Relaxed point defects in Ca2Pt6Ge (C2/m)

Each is one defect in a periodic cell, named by the atoms that it adds and removes. Nearby atoms may have rearranged, and its site needn't be the most stable one. Unless it was free, the lattice is the bulk crystal's, which may come from another functional.

One interstitial Be atom (BeCa16Ge8Pt48), relaxed in r2SCAN with the lattice free:
73
Lattice="0 -11.1012 0 8.1006 5.5506 6.0948 5.072 22.2025 18.3142" pbc="T T T"
Pt 0.877 -6.966 1.904
Pt 0.897 -4.102 1.912
Pt 0.877 -1.385 1.879
Pt 0.877 1.423 1.883
Pt 2.578 1.277 4.139
Pt 2.451 -4.202 4.234
Pt 4.9 -2.705 4.22
Pt 4.909 2.773 4.213
Pt 2.461 4.178 4.199
Pt 2.417 -1.385 4.279
Ca 4.899 -5.552 5.245
Ca 4.985 0.051 5.519
Ge 3.321 -2.807 6.138
Ge 3.307 2.769 6.092
Ca 6.534 -2.772 6.964
Ca 6.544 2.799 6.968
Pt 4.165 -1.356 8.046
Pt 6.558 0.009 8.043
Pt 4.162 1.363 8.032
Pt 4.168 4.198 7.992
Pt 6.539 5.56 8.002
Pt 4.17 6.9 8.016
Pt 8.2 -0.013 10.312
Pt 5.747 1.411 10.318
Pt 3.382 2.787 10.3
Pt 5.756 4.123 10.3
Pt 8.198 5.538 10.309
Pt 5.755 6.964 10.311
Pt 3.376 8.314 10.322
Pt 5.76 9.658 10.324
Ca 3.388 5.55 11.338
Ca 8.219 8.3 11.337
Ca 8.153 2.74 11.382
Ca 3.384 11.093 11.355
Ge 6.602 5.538 12.203
Ge 6.602 11.077 12.203
Ca 5.051 13.841 13.024
Ca 9.816 5.55 13.068
Ca 4.986 8.3 13.069
Ca 9.821 11.093 13.051
Pt 7.45 6.964 14.095
Pt 9.828 8.314 14.084
Pt 7.445 9.658 14.083
Pt 5.005 11.089 14.094
Pt 7.458 12.513 14.089
Pt 9.823 13.888 14.106
Pt 7.449 15.224 14.106
Pt 5.007 16.639 14.097
Pt 9.04 9.746 16.361
Pt 6.647 11.11 16.363
Pt 9.043 12.465 16.374
Pt 9.036 15.299 16.414
Pt 6.666 16.662 16.405
Pt 9.034 18.001 16.39
Ca 6.661 13.9 17.439
Ca 6.67 19.431 17.442
Ge 9.898 13.87 18.315
Ge 5.112 16.671 18.335
Ge 9.883 19.396 18.269
Ca 8.219 11.152 18.888
Ca 8.305 16.651 19.161
Pt 10.787 20.818 20.127
Pt 8.296 13.875 20.193
Pt 10.744 15.279 20.208
Pt 10.754 18.001 20.172
Pt 8.305 19.497 20.187
Pt 10.627 12.378 20.268
Be 9.138 21.486 21.36
Pt 12.327 15.237 22.502
Pt 12.307 18.1 22.494
Pt 12.328 20.817 22.527
Pt 12.328 23.626 22.523
Ge 13.165 16.671 24.385
